Relaxed point defects in YLaN2 (Pna21)

Each is one defect in a periodic cell, named by the atoms that it adds and removes. Nearby atoms may have rearranged, and its site needn't be the most stable one. Unless it was free, the lattice is the bulk crystal's, which may come from another functional.

One N vacancy (La16N31Y16, net moment 1 μB), relaxed in r2SCAN:
63
Lattice="7.0515 -8.1948 0 7.0515 8.1948 0 -21.1546 0 10.7963" pbc="T T T"
N 3.989 -5.135 2.326
N 0.478 0.98 2.284
N 7.491 0.996 2.303
N 4.074 3.159 2.28
N 0.741 -2.974 2.445
N -2.751 -1.138 2.477
N 4.17 -1.014 2.496
La -0.608 -5.091 2.649
La -4.203 0.952 2.632
La 2.88 1.069 2.633
La -0.718 3.004 2.63
Y 3.032 -3.062 2.681
Y -0.482 -1.03 2.704
Y 6.459 -0.977 2.655
Y 3.122 5.145 2.679
N -7.564 -0.989 4.942
N -4.026 -3.117 4.968
N -0.474 -0.976 5.029
N -4.026 5.067 4.985
N -4.233 1.101 5.129
N 2.839 1.135 5.148
N -0.706 2.974 5.127
N -0.683 -5.212 5.161
La -2.881 -1.006 5.335
La -2.905 7.191 5.324
Y -2.991 -5.115 5.385
La -6.427 -3.093 5.358
La 0.65 -3.09 5.356
Y -6.534 1.01 5.371
Y 0.539 1.036 5.388
Y -3.015 3.057 5.366
N -10.079 -5.078 7.682
N -13.598 0.982 7.692
N -6.558 0.953 7.682
N -10.075 3.137 7.689
N -6.363 -2.981 7.786
N -9.89 -1.113 7.846
N -2.844 -1.114 7.838
N -6.36 5.214 7.897
La -7.692 -5.114 8.036
La -11.206 1.019 8.04
La -4.167 1.007 8.037
La -7.69 3.067 8.034
Y -11.095 -3.073 8.083
Y -14.639 -1.015 8.059
Y -7.592 -1.032 8.086
Y -11.107 5.127 8.079
N -11.074 -3.132 10.384
N -14.614 -0.968 10.359
N -7.557 -0.982 10.382
N -11.091 5.067 10.383
N -14.802 -5.232 10.533
N -18.315 1.112 10.539
N -11.271 1.123 10.532
N -14.783 2.983 10.519
La -13.494 -3.067 10.672
La -16.997 -1.028 10.744
La -9.954 -1.017 10.749
Y -13.575 -7.178 10.772
Y -13.576 1.022 10.773
Y -17.089 3.07 10.767
Y -10.057 3.073 10.79
La -13.472 5.109 10.753
